Relaxed surfaces of Ir3Ga3Ge4 (Im-3m)

Miller indices refer to the conventional cell with roughly a = 8.8 Å. A slab's termination, or an adsorbate's site, needn't be the most stable one. Unless it was free, the lattice is the bulk crystal's, which may come from another functional.

A (111) slab (30 Ga, 40 Ge and 30 Ir atoms), relaxed in r2SCAN:
100
Lattice="12.3276 0 0 6.1638 10.676 0 0 0 26.8125" pbc="T T F"
Ge 0 0 7.315
Ir 2.15 1.242 8.073
Ir 10.177 1.242 8.073
Ge 12.328 4.927 8.068
Ir 6.164 8.193 8.073
Ge 10.43 8.213 8.068
Ge 14.225 8.213 8.068
Ga 4.527 0.742 8.366
Ga 7.801 0.742 8.366
Ga 2.906 3.549 8.366
Ga 9.421 3.549 8.366
Ga 4.543 6.385 8.366
Ga 7.784 6.385 8.366
Ge 12.328 2.382 8.69
Ge 8.227 9.485 8.69
Ge 16.428 9.485 8.69
Ir 10.254 5.92 8.878
Ir 14.401 5.92 8.878
Ir 12.328 9.512 8.878
Ge 6.164 3.559 9.723
Ge 12.328 7.117 9.682
Ir 6.164 1.136 10.429
Ir 4.066 4.77 10.429
Ir 8.261 4.77 10.429
Ge 2.023 1.168 10.482
Ge 10.305 1.168 10.482
Ge 6.164 8.341 10.482
Ga 10.799 4.451 10.911
Ga 13.856 4.451 10.911
Ga 9.254 7.127 10.911
Ga 15.401 7.127 10.911
Ga 10.783 9.775 10.911
Ga 13.872 9.775 10.911
Ge 4.147 2.394 11.322
Ge 8.181 2.394 11.322
Ir 12.328 2.405 11.295
Ge 6.164 5.887 11.322
Ir 8.246 9.474 11.295
Ir 16.409 9.474 11.295
Ge 0 0 12.087
Ge 12.328 7.117 12.22
Ge 6.164 1.212 12.959
Ge 4.132 4.732 12.959
Ge 8.196 4.732 12.959
Ir 12.328 4.702 12.967
Ir 10.236 8.325 12.967
Ir 14.42 8.325 12.967
Ga 3.07 0 13.406
Ga 9.258 0 13.406
Ga 1.535 2.658 13.406
Ga 10.793 2.658 13.406
Ga 4.629 8.018 13.406
Ga 7.699 8.018 13.406
Ir 4.072 2.351 13.845
Ir 8.256 2.351 13.845
Ir 6.164 5.974 13.845
Ge 10.296 5.944 13.853
Ge 14.36 5.944 13.853
Ge 12.328 9.464 13.853
Ge 6.164 3.559 14.592
Ge 0 0 14.725
Ir 2.082 1.202 15.517
Ir 10.245 1.202 15.517
Ge 12.328 4.789 15.49
Ir 6.164 8.271 15.517
Ge 10.311 8.282 15.49
Ge 14.344 8.282 15.49
Ga 4.619 0.902 15.901
Ga 7.709 0.902 15.901
Ga 3.09 3.549 15.901
Ga 9.237 3.549 15.901
Ga 4.635 6.225 15.901
Ga 7.693 6.225 15.901
Ge 12.328 2.335 16.33
Ge 8.186 9.508 16.33
Ge 16.469 9.508 16.33
Ir 10.23 5.906 16.383
Ir 14.425 5.906 16.383
Ir 12.328 9.54 16.383
Ge 6.164 3.559 17.131
Ge 12.328 7.117 17.09
Ir 6.164 1.164 17.934
Ir 4.09 4.756 17.934
Ir 8.237 4.756 17.934
Ge 2.063 1.191 18.122
Ge 10.265 1.191 18.122
Ge 6.164 8.294 18.122
Ga 10.707 4.291 18.447
Ga 13.948 4.291 18.447
Ga 9.07 7.127 18.447
Ga 15.585 7.127 18.447
Ga 10.691 9.934 18.447
Ga 13.965 9.934 18.447
Ge 4.267 2.463 18.744
Ge 8.061 2.463 18.744
Ir 12.328 2.483 18.739
Ge 6.164 5.749 18.744
Ir 8.314 9.434 18.739
Ir 16.341 9.434 18.739
Ge 0 0 19.497

A (110) slab (24 Ga, 32 Ge and 24 Ir atoms), relaxed in r2SCAN:
80
Lattice="8.7169 0 0 0 12.3276 0 0 0 26.6476" pbc="T T F"
Ga 2.179 9.246 7.396
Ga 6.538 9.246 7.396
Ge 1.36 6.244 8.221
Ge 7.357 6.244 8.221
Ir 0 8.411 8.153
Ir 4.358 10.08 8.153
Ge 2.998 12.247 8.221
Ge 5.719 12.247 8.221
Ir 4.358 2.018 8.353
Ir 0 4.146 8.353
Ga 0 1.717 8.806
Ga 4.358 4.447 8.806
Ga 4.358 7.739 8.819
Ga 0 10.753 8.819
Ir 2.954 6.169 10.229
Ir 5.763 6.169 10.229
Ir 1.405 12.323 10.229
Ir 7.312 12.323 10.229
Ge 2.9 2.004 10.267
Ge 5.817 2.004 10.267
Ge 1.458 4.159 10.267
Ge 7.259 4.159 10.267
Ge 1.435 8.203 10.263
Ge 7.282 8.203 10.263
Ge 2.924 10.288 10.263
Ge 5.793 10.288 10.263
Ga 0 1.518 11.804
Ga 4.358 4.646 11.804
Ga 4.358 7.693 11.814
Ga 0 10.798 11.814
Ir 4.358 2.082 12.312
Ir 0 4.082 12.312
Ge 1.436 6.173 12.266
Ge 7.281 6.173 12.266
Ir 0 8.258 12.328
Ir 4.358 10.233 12.328
Ge 2.923 12.318 12.266
Ge 5.794 12.318 12.266
Ga 2.179 3.082 13.311
Ga 6.538 3.082 13.311
Ga 2.179 9.246 13.336
Ga 6.538 9.246 13.336
Ir 0 2.095 14.32
Ir 4.358 4.069 14.32
Ir 4.358 8.246 14.336
Ir 0 10.246 14.336
Ge 1.436 0.01 14.382
Ge 7.281 0.01 14.382
Ge 2.923 6.154 14.382
Ge 5.794 6.154 14.382
Ga 4.358 1.529 14.834
Ga 0 4.634 14.834
Ga 0 7.682 14.844
Ga 4.358 10.81 14.844
Ir 2.954 0.005 16.419
Ir 5.763 0.005 16.419
Ge 1.435 2.039 16.384
Ge 7.282 2.039 16.384
Ge 2.924 4.124 16.384
Ge 5.793 4.124 16.384
Ir 1.405 6.159 16.419
Ir 7.312 6.159 16.419
Ge 2.9 8.168 16.381
Ge 5.817 8.168 16.381
Ge 1.458 10.323 16.381
Ge 7.259 10.323 16.381
Ga 4.358 1.575 17.828
Ga 0 4.589 17.828
Ga 0 7.881 17.841
Ga 4.358 10.611 17.841
Ir 4.358 8.182 18.295
Ir 0 10.31 18.295
Ge 1.36 0.08 18.427
Ge 7.357 0.08 18.427
Ge 2.998 6.084 18.427
Ge 5.719 6.084 18.427
Ir 0 2.248 18.495
Ir 4.358 3.916 18.495
Ga 2.179 3.082 19.251
Ga 6.538 3.082 19.251

A (211) slab (18 Ga, 24 Ge and 18 Ir atoms), relaxed in r2SCAN:
60
Lattice="7.5491 0 0 0 12.3276 0 0 0 24.996" pbc="T T F"
Ge 2.943 12.233 7.252
Ga 0.837 2.57 7.451
Ga 3.921 4.522 8.131
Ga 3.874 7.736 8.115
Ge 5.891 1.891 8.292
Ir 3.381 2.006 8.38
Ir 5.753 6.154 8.437
Ge 0.763 6.157 8.51
Ir 3.389 10.233 8.493
Ge 5.8 10.417 8.487
Ir 1.736 4.015 9.493
Ge 6.714 4.091 9.496
Ge 6.759 8.207 9.481
Ir 1.754 8.251 9.525
Ge 4.215 0.009 9.618
Ga 1.168 10.768 9.586
Ir 6.715 12.325 9.648
Ga 1.322 1.423 9.871
Ga 3.782 3.062 10.717
Ge 2.487 6.139 10.696
Ge 5.058 6.165 10.766
Ga 3.773 9.258 10.777
Ga 6.297 1.56 11.625
Ga 6.316 10.774 11.637
Ge 0.835 4.121 11.849
Ir 0.802 0.001 11.92
Ir 5.854 4.073 11.903
Ge 0.85 8.2 11.854
Ir 5.863 8.25 11.892
Ge 3.302 0 11.991
Ge 6.763 6.163 13.005
Ge 1.681 2.043 13.147
Ir 4.212 2.091 13.093
Ir 1.715 6.162 13.076
Ir 4.202 10.242 13.104
Ge 1.667 10.292 13.142
Ga 3.768 4.603 13.371
Ga 3.749 7.718 13.359
Ge 5.008 -0.001 14.23
Ga 6.292 9.234 14.219
Ge 0.03 0.025 14.3
Ga 6.283 3.102 14.279
Ga 1.194 4.741 15.125
Ir 3.35 6.166 15.348
Ge 5.851 6.155 15.378
Ga 1.349 7.724 15.41
Ir 0.78 2.149 15.503
Ge 3.352 2.073 15.5
Ir 0.763 10.241 15.471
Ge 3.307 10.285 15.515
Ge 1.753 0.006 16.486
Ge 4.265 8.075 16.509
Ir 6.676 8.258 16.503
Ir 4.312 0.01 16.559
Ir 6.684 4.157 16.616
Ge 4.174 4.273 16.704
Ga 6.145 1.641 16.865
Ga 6.191 10.755 16.881
Ga 1.68 3.593 17.545
Ge 7.122 6.258 17.744

A (100) slab (18 Ga, 24 Ge and 18 Ir atoms), relaxed in r2SCAN:
60
Lattice="8.7169 0 0 0 8.7169 0 0 0 28.9445" pbc="T T F"
Ir 0 0 7.511
Ga 4.358 0 7.695
Ge 1.432 1.451 8.802
Ge 7.285 1.451 8.802
Ge 1.432 7.266 8.802
Ge 7.285 7.266 8.802
Ir 2.969 0 10.157
Ir 5.748 0 10.157
Ga 4.358 2.138 10.242
Ir 0 2.975 10.159
Ga 2.143 4.358 10.152
Ga 6.574 4.358 10.152
Ir 0 5.742 10.159
Ga 4.358 6.579 10.242
Ir 4.358 4.358 11.289
Ge 1.427 1.434 11.575
Ge 7.29 1.434 11.575
Ge 1.427 7.283 11.575
Ge 7.29 7.283 11.575
Ga 0 4.358 12.342
Ga 4.358 0 12.353
Ge 2.936 2.944 13
Ge 5.781 2.944 13
Ge 2.936 5.773 13
Ge 5.781 5.773 13
Ir 0 0 13.057
Ga 2.174 0 14.472
Ga 6.543 0 14.472
Ir 4.358 1.439 14.472
Ga 0 2.163 14.472
Ir 1.423 4.358 14.472
Ir 7.294 4.358 14.472
Ga 0 6.554 14.472
Ir 4.358 7.278 14.472
Ir 0 0 15.887
Ge 2.936 2.944 15.945
Ge 5.781 2.944 15.945
Ge 2.936 5.773 15.945
Ge 5.781 5.773 15.945
Ga 4.358 0 16.592
Ga 0 4.358 16.602
Ge 1.427 1.434 17.37
Ge 7.29 1.434 17.37
Ge 1.427 7.283 17.37
Ge 7.29 7.283 17.37
Ir 4.358 4.358 17.656
Ga 4.358 2.138 18.702
Ga 4.358 6.579 18.702
Ir 2.969 0 18.788
Ir 5.748 0 18.788
Ir 0 2.975 18.786
Ga 2.143 4.358 18.793
Ga 6.574 4.358 18.793
Ir 0 5.742 18.786
Ge 1.432 1.451 20.142
Ge 7.285 1.451 20.142
Ge 1.432 7.266 20.142
Ge 7.285 7.266 20.142
Ga 4.358 0 21.249
Ir 0 0 21.433
